Relaxed structures: R-3m RbHoS2(0001) on P63/mmc MoTe2(0001)

6 cells of RbHoS2(0001) on 8 of MoTe2(0001), with [1-100] along [11-20]; the film is strained by +1.8% and +1.8% in the plane and −1.1% along its normal. The learned potential PET-MAD placed the film on the substrate, for up to three pairs of terminations. DFT then relaxed up to 6 Å on each side of the interface, with the rest of the substrate held and the rest of the film rigid, and the same atoms of each slab alone.

The interface (18 Ho, 32 Mo, 18 Rb, 36 S and 64 Te atoms), relaxed in r2SCAN+rVV10:
168
Lattice="7.0916 0 0 0 12.2831 0 0 0 64" pbc="T T F"
Te 1.768 1.024 6.842
Te 5.314 1.024 6.842
Te 3.541 4.094 6.842
Te 7.087 4.094 6.842
Te 1.768 7.165 6.842
Te 5.314 7.165 6.842
Te 3.541 10.236 6.842
Te 7.087 10.236 6.842
Mo 3.539 2.048 8.632
Mo 7.085 2.048 8.632
Mo 1.766 5.119 8.632
Mo 5.312 5.119 8.632
Mo 3.539 8.19 8.632
Mo 7.085 8.19 8.632
Mo 1.766 11.26 8.632
Mo 5.312 11.26 8.632
Te 1.767 1.024 10.426
Te 5.313 1.024 10.426
Te 3.54 4.094 10.426
Te 7.086 4.094 10.426
Te 1.767 7.165 10.426
Te 5.313 7.165 10.426
Te 3.54 10.236 10.426
Te 7.086 10.236 10.426
Te 0 2.047 13.904
Te 3.546 2.047 13.904
Te 1.773 5.118 13.904
Te 5.319 5.118 13.904
Te 0 8.189 13.904
Te 3.546 8.189 13.904
Te 1.773 11.259 13.904
Te 5.319 11.259 13.904
Mo 1.773 1.024 15.699
Mo 5.319 1.024 15.699
Mo 0 4.094 15.699
Mo 3.546 4.094 15.699
Mo 1.773 7.165 15.699
Mo 5.319 7.165 15.699
Mo 0 10.236 15.699
Mo 3.546 10.236 15.699
Te 0 2.047 17.494
Te 3.546 2.047 17.494
Te 1.773 5.118 17.494
Te 5.319 5.118 17.494
Te 0 8.189 17.494
Te 3.546 8.189 17.494
Te 1.773 11.259 17.494
Te 5.319 11.259 17.494
Te 1.773 1.024 21.023
Te 5.319 1.024 21.023
Te 0 4.094 21.023
Te 3.546 4.094 21.023
Te 1.773 7.165 21.023
Te 5.319 7.165 21.023
Te 0 10.236 21.023
Te 3.546 10.236 21.023
Mo 0 2.047 22.819
Mo 3.546 2.047 22.819
Mo 1.773 5.118 22.819
Mo 5.319 5.118 22.819
Mo 0 8.189 22.819
Mo 3.546 8.189 22.819
Mo 1.773 11.259 22.819
Mo 5.319 11.259 22.819
Te 1.773 1.024 24.614
Te 5.319 1.024 24.614
Te 0 4.094 24.614
Te 3.546 4.094 24.614
Te 1.773 7.165 24.614
Te 5.319 7.165 24.614
Te 0 10.236 24.614
Te 3.546 10.236 24.614
Te 0.001 2.056 28.085
Te 3.561 2.055 28.093
Te 1.774 5.129 28.106
Te 5.325 5.137 28.092
Te 0.001 8.195 28.106
Te 3.554 8.194 28.112
Te 1.774 11.263 28.109
Te 5.323 11.259 28.095
Mo 1.772 1.05 29.882
Mo 5.336 1.019 29.89
Mo 3.567 4.106 29.885
Mo 7.078 4.094 29.89
Mo 1.772 7.182 29.903
Mo 5.329 7.168 29.91
Mo 3.562 10.245 29.901
Mo 7.081 10.237 29.902
Te 0.003 2.055 31.685
Te 3.564 2.055 31.658
Te 1.773 5.109 31.656
Te 5.322 5.122 31.699
Te 0.006 8.197 31.705
Te 3.55 8.197 31.693
Te 1.772 11.286 31.658
Te 5.323 11.27 31.702
Rb 2.218 2.082 35.161
Rb 2.31 6.216 35.17
Rb 2.319 10.24 35.174
S 3.46 0.038 37.233
S 3.459 4.131 37.23
S 7.026 2.084 37.272
S 7.04 6.181 37.258
S 3.475 8.226 37.257
S 7.041 10.272 37.258
Ho 4.675 2.085 38.633
Ho 4.688 6.174 38.638
Ho 4.689 10.277 38.639
Ho 1.094 0.036 38.68
Ho 1.094 4.133 38.679
Ho 1.096 8.226 38.684
S 5.826 0.039 40.107
S 2.309 2.085 40.112
S 5.826 4.131 40.107
S 2.313 6.176 40.113
S 5.83 8.226 40.108
S 2.313 10.275 40.113
Rb 3.478 0.037 42.417
Rb 7.023 2.084 42.417
Rb 3.478 4.132 42.417
Rb 7.023 6.179 42.417
Rb 3.478 8.226 42.417
Rb 7.023 10.273 42.417
S 1.113 0.037 44.739
S 4.659 2.085 44.739
S 1.113 4.132 44.739
S 4.659 6.179 44.739
S 1.113 8.226 44.739
S 4.659 10.273 44.739
Ho 5.842 0.037 46.176
Ho 2.296 2.085 46.176
Ho 5.842 4.132 46.176
Ho 2.296 6.179 46.176
Ho 5.842 8.226 46.176
Ho 2.296 10.273 46.176
S 3.477 0.037 47.613
S 7.023 2.084 47.613
S 3.477 4.131 47.613
S 7.023 6.178 47.613
S 3.477 8.226 47.613
S 7.023 10.273 47.613
Rb 1.114 0.037 49.936
Rb 4.66 2.084 49.936
Rb 1.114 4.132 49.936
Rb 4.66 6.179 49.936
Rb 1.114 8.226 49.936
Rb 4.66 10.273 49.936
S 5.856 0.037 52.235
S 2.275 2.084 52.234
S 5.856 4.132 52.235
S 2.275 6.179 52.234
S 5.856 8.226 52.235
S 2.275 10.273 52.234
Ho 3.495 0.034 53.677
Ho 6.999 2.079 53.723
Ho 3.495 4.129 53.677
Ho 6.999 6.173 53.723
Ho 3.495 8.223 53.677
Ho 6.999 10.268 53.723
S 4.65 2.084 55.136
S 4.65 6.178 55.136
S 4.65 10.272 55.136
S 1.125 0.035 55.162
S 1.125 4.13 55.162
S 1.125 8.224 55.162
Rb 2.315 2.08 57.194
Rb 2.315 6.175 57.194
Rb 2.315 10.269 57.194

The strained slab of R-3m RbHoS2(0001) alone (18 Ho, 18 Rb and 36 S atoms), relaxed in r2SCAN+rVV10:
72
Lattice="7.0916 0 0 0 12.2831 0 0 0 35.84" pbc="T T F"
Rb 2.263 2.084 6.967
Rb 2.264 6.18 6.968
Rb 2.263 10.27 6.968
S 3.46 0.036 8.945
S 3.461 4.131 8.945
S 3.461 8.226 8.946
S 7.022 2.084 8.972
S 7.022 6.179 8.972
S 7.022 10.273 8.973
Ho 1.082 0.037 10.418
Ho 4.679 2.084 10.373
Ho 1.081 4.131 10.418
Ho 4.68 6.178 10.374
Ho 1.082 8.225 10.419
Ho 4.68 10.273 10.374
S 5.818 0.037 11.834
S 2.305 2.084 11.833
S 5.818 4.131 11.834
S 2.306 6.178 11.834
S 5.818 8.226 11.834
S 2.306 10.273 11.834
Rb 3.472 0.037 14.161
Rb 7.018 2.085 14.161
Rb 3.472 4.132 14.161
Rb 7.018 6.179 14.161
Rb 3.472 8.226 14.161
Rb 7.018 10.273 14.161
S 1.108 0.038 16.483
S 4.654 2.085 16.483
S 1.108 4.132 16.483
S 4.654 6.179 16.483
S 1.108 8.226 16.483
S 4.654 10.274 16.483
Ho 5.837 0.038 17.92
Ho 2.291 2.085 17.92
Ho 5.837 4.132 17.92
Ho 2.291 6.179 17.92
Ho 5.837 8.226 17.92
Ho 2.291 10.274 17.92
S 3.472 0.037 19.357
S 7.018 2.084 19.357
S 3.472 4.131 19.357
S 7.018 6.178 19.357
S 3.472 8.226 19.357
S 7.018 10.273 19.357
Rb 1.108 0.037 21.68
Rb 4.654 2.085 21.68
Rb 1.108 4.132 21.68
Rb 4.654 6.179 21.68
Rb 1.108 8.226 21.68
Rb 4.654 10.273 21.68
S 5.851 0.038 23.979
S 2.27 2.084 23.978
S 5.851 4.132 23.979
S 2.27 6.179 23.978
S 5.851 8.226 23.979
S 2.27 10.273 23.978
Ho 3.49 0.035 25.421
Ho 3.49 4.129 25.421
Ho 3.49 8.223 25.421
Ho 6.993 2.079 25.466
Ho 6.993 6.174 25.466
Ho 6.993 10.268 25.466
S 1.119 0.036 26.906
S 4.644 2.084 26.88
S 1.119 4.13 26.906
S 4.644 6.178 26.88
S 1.119 8.225 26.906
S 4.645 10.273 26.88
Rb 2.31 2.081 28.938
Rb 2.31 6.175 28.938
Rb 2.31 10.269 28.938
